Relaxed structures from a DFT study of Rh(C2H4)2 adsorbed on Al/Rh-terminated RhAl(110)

They can include metastable forms and reference structures, such as a clean host or a free molecule. Learned potentials proposed many of the starting structures, and made any amorphous part.

A slab (Al32C4H8Rh33), relaxed in rev-vdW-DF2 with the first 32 atoms held:
77
Lattice="10.3569 0 0 -3.4523 9.7646 0 0 0 25" pbc="T T F"
Rh 0.863 1.221 6
Al 3.452 1.221 6
Rh 6.042 1.221 6
Al 8.631 1.221 6
Al 0 3.662 6
Rh 2.589 3.662 6
Al 5.178 3.662 6
Rh 7.768 3.662 6
Rh -0.863 6.103 6
Al 1.726 6.103 6
Rh 4.315 6.103 6
Al 6.905 6.103 6
Al -1.726 8.544 6
Rh 0.863 8.544 6
Al 3.452 8.544 6
Rh 6.042 8.544 6
Al 0 0 8.114
Rh 2.589 0 8.114
Al 5.178 0 8.114
Rh 7.768 0 8.114
Rh -0.863 2.441 8.114
Al 1.726 2.441 8.114
Rh 4.315 2.441 8.114
Al 6.905 2.441 8.114
Al -1.726 4.882 8.114
Rh 0.863 4.882 8.114
Al 3.452 4.882 8.114
Rh 6.042 4.882 8.114
Rh -2.589 7.324 8.114
Al 0 7.324 8.114
Rh 2.589 7.324 8.114
Al 5.179 7.324 8.114
Rh 0.863 1.221 10.17
Al 3.459 1.227 10.234
Rh 6.042 1.22 10.179
Al 8.624 1.216 10.233
Rh 2.565 3.679 10.191
Al 5.176 3.653 10.232
Rh 7.769 3.663 10.193
Rh -0.866 6.105 10.225
Rh 4.316 6.103 10.17
Rh 0.863 8.542 10.192
Rh 6.068 8.525 10.194
Al 3.456 8.552 10.234
Al -0.002 3.672 10.272
Al 1.716 6.099 10.271
Al 6.914 6.103 10.273
Al -1.725 8.534 10.271
Rh 2.601 0.039 12.24
Rh 4.311 2.447 12.242
Rh 9.482 2.404 12.244
Rh 6.009 4.857 12.243
Rh 2.622 7.345 12.242
Rh 4.324 9.762 12.242
Rh 0.878 4.863 12.343
Al -0.007 0.019 12.367
Al 1.735 2.427 12.373
Al 8.57 4.796 12.444
Al 3.47 4.879 12.368
Al 5.16 7.325 12.37
Rh 7.751 7.329 12.352
Al 0.068 7.412 12.418
Al 5.207 0.039 12.454
Al 6.883 2.409 12.461
Rh -0.781 6.192 14.26
H 7.163 7.892 14.298
H 1.652 4.535 14.402
C 7.686 7.133 14.923
C 0.705 4.682 14.953
H 0.172 3.754 15.171
H 7.028 6.33 15.261
H -1.164 8.558 15.548
C -1.6 7.57 15.719
C 0.617 5.771 15.836
H 1.386 6.549 15.827
H -1.478 7.173 16.728
H 0.086 5.652 16.783

A slab (Al32C4H8Rh33), relaxed in rev-vdW-DF2 with the first 32 atoms held:
77
Lattice="10.3569 0 0 -3.4523 9.7646 0 0 0 25" pbc="T T F"
Rh 0.863 1.221 6
Al 3.452 1.221 6
Rh 6.042 1.221 6
Al 8.631 1.221 6
Al 0 3.662 6
Rh 2.589 3.662 6
Al 5.178 3.662 6
Rh 7.768 3.662 6
Rh -0.863 6.103 6
Al 1.726 6.103 6
Rh 4.315 6.103 6
Al 6.905 6.103 6
Al -1.726 8.544 6
Rh 0.863 8.544 6
Al 3.452 8.544 6
Rh 6.042 8.544 6
Al 0 0 8.114
Rh 2.589 0 8.114
Al 5.178 0 8.114
Rh 7.768 0 8.114
Rh -0.863 2.441 8.114
Al 1.726 2.441 8.114
Rh 4.315 2.441 8.114
Al 6.905 2.441 8.114
Al -1.726 4.882 8.114
Rh 0.863 4.882 8.114
Al 3.452 4.882 8.114
Rh 6.042 4.882 8.114
Rh -2.589 7.324 8.114
Al 0 7.324 8.114
Rh 2.589 7.324 8.114
Al 5.179 7.324 8.114
Rh 0.864 1.223 10.176
Rh 6.05 1.214 10.2
Al 0.003 3.667 10.239
Rh 2.601 3.655 10.187
Rh 7.767 3.66 10.195
Rh -0.863 6.103 10.182
Al 1.723 6.098 10.24
Rh 4.314 6.102 10.178
Al 6.909 6.107 10.236
Al -1.731 8.537 10.235
Rh 0.864 8.543 10.191
Rh 6.022 8.557 10.193
Al 3.459 1.224 10.256
Al 8.623 1.219 10.272
Al 5.181 3.655 10.258
Al 3.455 8.552 10.276
Rh -0.829 2.462 12.25
Rh 6.047 4.918 12.244
Rh 7.76 7.325 12.246
Rh -0.897 9.747 12.239
Rh 7.785 0.003 12.336
Rh 4.323 2.434 12.273
Rh 0.867 4.879 12.251
Rh 2.581 7.287 12.253
Al 0.01 0 12.382
Al 1.739 2.451 12.404
Al -1.709 4.907 12.448
Al 3.45 4.868 12.404
Al -0.024 7.295 12.448
Al 5.179 7.319 12.386
Al 1.661 9.682 12.412
Al 6.949 2.526 12.45
Rh 6.044 1.113 14.254
H 4.901 9.179 14.644
H 4.524 3.388 14.91
H 3.311 1.208 14.986
C 7.942 0.315 15.115
H 8.651 1.139 15.215
C 4.907 2.558 15.506
C 4.224 1.352 15.565
C 6.868 0.187 16.008
H 2.922 8.983 16.126
H 5.64 2.834 16.271
H 4.375 0.652 16.388
H 6.77 0.872 16.855

A slab (Al32C4H8Rh33), relaxed in rev-vdW-DF2 with the first 32 atoms held:
77
Lattice="10.3569 0 0 -3.4523 9.7646 0 0 0 25" pbc="T T F"
Rh 0.863 1.221 6
Al 3.452 1.221 6
Rh 6.042 1.221 6
Al 8.631 1.221 6
Al 0 3.662 6
Rh 2.589 3.662 6
Al 5.178 3.662 6
Rh 7.768 3.662 6
Rh -0.863 6.103 6
Al 1.726 6.103 6
Rh 4.315 6.103 6
Al 6.905 6.103 6
Al -1.726 8.544 6
Rh 0.863 8.544 6
Al 3.452 8.544 6
Rh 6.042 8.544 6
Al 0 0 8.114
Rh 2.589 0 8.114
Al 5.178 0 8.114
Rh 7.768 0 8.114
Rh -0.863 2.441 8.114
Al 1.726 2.441 8.114
Rh 4.315 2.441 8.114
Al 6.905 2.441 8.114
Al -1.726 4.882 8.114
Rh 0.863 4.882 8.114
Al 3.452 4.882 8.114
Rh 6.042 4.882 8.114
Rh -2.589 7.324 8.114
Al 0 7.324 8.114
Rh 2.589 7.324 8.114
Al 5.179 7.324 8.114
Rh 0.836 1.24 10.195
Al 3.45 1.213 10.233
Rh 6.042 1.223 10.193
Rh 2.59 3.662 10.17
Rh 7.772 3.659 10.224
Rh -0.865 6.103 10.192
Al 1.73 6.112 10.233
Rh 4.338 6.087 10.19
Rh 0.863 8.544 10.18
Al 3.445 8.539 10.232
Rh 6.041 8.545 10.17
Al -1.72 8.551 10.235
Al 8.627 1.23 10.272
Al -0.009 3.66 10.271
Al 5.189 3.664 10.271
Al 6.904 6.092 10.271
Rh 2.584 0.007 12.242
Rh 4.284 2.418 12.244
Rh 0.896 4.908 12.24
Rh 2.596 7.322 12.242
Rh -2.58 7.362 12.243
Rh 4.302 9.726 12.243
Rh 6.017 4.89 12.338
Rh -0.855 2.43 12.353
Al 1.746 2.442 12.367
Al 6.844 2.355 12.445
Al 3.438 4.887 12.375
Al -1.667 4.979 12.416
Al 5.169 7.337 12.369
Al -3.446 9.748 12.37
Al 0.027 7.363 12.454
Al 1.703 9.734 12.461
H -0.144 2.052 14.279
Rh 7.815 3.775 14.258
H 5.461 5.532 14.456
C 9.341 2.321 14.922
C 5.892 4.661 14.975
H 5.182 3.851 15.152
H 8.802 1.445 15.293
H -0.136 4.221 15.468
C -0.924 3.494 15.685
C 6.947 4.881 15.877
H 7.436 5.858 15.925
H 9.047 3.513 16.705
H 7 4.288 16.794

A slab (Al32C4H8Rh33), relaxed in rev-vdW-DF2 with the first 32 atoms held:
77
Lattice="10.3569 0 0 -3.4523 9.7646 0 0 0 25" pbc="T T F"
Rh 0.863 1.221 6
Al 3.452 1.221 6
Rh 6.042 1.221 6
Al 8.631 1.221 6
Al 0 3.662 6
Rh 2.589 3.662 6
Al 5.178 3.662 6
Rh 7.768 3.662 6
Rh -0.863 6.103 6
Al 1.726 6.103 6
Rh 4.315 6.103 6
Al 6.905 6.103 6
Al -1.726 8.544 6
Rh 0.863 8.544 6
Al 3.452 8.544 6
Rh 6.042 8.544 6
Al 0 0 8.114
Rh 2.589 0 8.114
Al 5.178 0 8.114
Rh 7.768 0 8.114
Rh -0.863 2.441 8.114
Al 1.726 2.441 8.114
Rh 4.315 2.441 8.114
Al 6.905 2.441 8.114
Al -1.726 4.882 8.114
Rh 0.863 4.882 8.114
Al 3.452 4.882 8.114
Rh 6.042 4.882 8.114
Rh -2.589 7.324 8.114
Al 0 7.324 8.114
Rh 2.589 7.324 8.114
Al 5.179 7.324 8.114
Rh 0.862 1.22 10.192
Al 3.456 1.229 10.234
Rh 6.066 1.204 10.191
Al 0.007 3.668 10.234
Rh 2.589 3.662 10.179
Al 5.171 3.657 10.232
Rh 7.767 3.662 10.17
Rh -0.889 6.121 10.194
Al 1.724 6.095 10.233
Rh 4.316 6.105 10.193
Rh 0.864 8.544 10.17
Rh 6.043 8.543 10.226
Al 8.631 1.21 10.271
Al 6.902 6.112 10.272
Al -1.736 8.541 10.271
Al 3.462 8.545 10.272
Rh 2.621 0.024 12.241
Rh 4.323 2.439 12.242
Rh -0.853 2.479 12.242
Rh 6.029 4.844 12.243
Rh 0.858 4.889 12.242
Rh 2.558 7.299 12.244
Rh 7.745 0.007 12.345
Al 5.161 0.003 12.372
Al 0.062 0.092 12.418
Al 6.896 2.457 12.367
Al -1.718 4.865 12.37
Al 5.118 7.237 12.445
Rh -2.578 7.308 12.351
Al 0.02 7.322 12.367
Al 1.754 2.48 12.454
Al 3.43 4.851 12.461
H -1.843 6.949 14.31
Rh 6.101 8.648 14.26
H 7.175 0.621 14.379
C 7.614 7.172 14.925
C 4.186 9.554 14.943
H 7.077 6.275 15.243
H 3.494 8.743 15.181
H -1.926 9.064 15.593
C -2.71 8.315 15.739
C 8.695 0.096 15.817
H 9.168 1.082 15.781
H 7.214 8.279 16.74
H 5.314 9.345 16.777

A slab (Al32C4H8Rh33), relaxed in rev-vdW-DF2 with the first 32 atoms held:
77
Lattice="10.3569 0 0 -3.4523 9.7646 0 0 0 25" pbc="T T F"
Rh 0.863 1.221 6
Al 3.452 1.221 6
Rh 6.042 1.221 6
Al 8.631 1.221 6
Al 0 3.662 6
Rh 2.589 3.662 6
Al 5.178 3.662 6
Rh 7.768 3.662 6
Rh -0.863 6.103 6
Al 1.726 6.103 6
Rh 4.315 6.103 6
Al 6.905 6.103 6
Al -1.726 8.544 6
Rh 0.863 8.544 6
Al 3.452 8.544 6
Rh 6.042 8.544 6
Al 0 0 8.114
Rh 2.589 0 8.114
Al 5.178 0 8.114
Rh 7.768 0 8.114
Rh -0.863 2.441 8.114
Al 1.726 2.441 8.114
Rh 4.315 2.441 8.114
Al 6.905 2.441 8.114
Al -1.726 4.882 8.114
Rh 0.863 4.882 8.114
Al 3.452 4.882 8.114
Rh 6.042 4.882 8.114
Rh -2.589 7.324 8.114
Al 0 7.324 8.114
Rh 2.589 7.324 8.114
Al 5.179 7.324 8.114
Rh 0.863 1.22 10.173
Al 3.459 1.225 10.234
Rh 6.042 1.221 10.179
Al 8.625 1.216 10.235
Al 5.175 3.65 10.23
Rh 2.563 3.678 10.189
Rh 7.771 3.663 10.194
Rh -0.865 6.104 10.23
Rh 4.315 6.103 10.166
Rh 0.86 8.543 10.194
Rh 6.069 8.526 10.191
Al 3.456 8.556 10.231
Al -0.002 3.671 10.275
Al 1.714 6.101 10.269
Al 6.916 6.104 10.269
Al -1.724 8.535 10.275
Rh 2.601 0.038 12.248
Rh 4.308 2.443 12.241
Rh 9.482 2.404 12.249
Rh 6.008 4.854 12.234
Rh 2.623 7.35 12.234
Rh 4.324 9.763 12.241
Rh 0.891 4.877 12.348
Al 10.35 0.014 12.374
Al 1.734 2.43 12.373
Al 8.573 4.788 12.444
Al 3.475 4.874 12.356
Al 5.153 7.329 12.353
Rh 7.741 7.326 12.354
Al 0.063 7.42 12.438
Al 5.208 0.037 12.461
Al 6.877 2.405 12.462
Rh -0.847 6.112 14.256
H 7.125 7.883 14.332
H 1.454 4.243 14.421
C 1.133 5.193 14.886
C 7.523 6.987 14.859
H 1.919 5.946 14.969
H 6.784 6.199 15.014
C -1.83 7.2 15.818
C 0.137 5.132 15.876
H -1.323 8.169 15.868
H -0.422 4.203 16.029
H 0.213 5.78 16.751
H -1.85 6.634 16.751
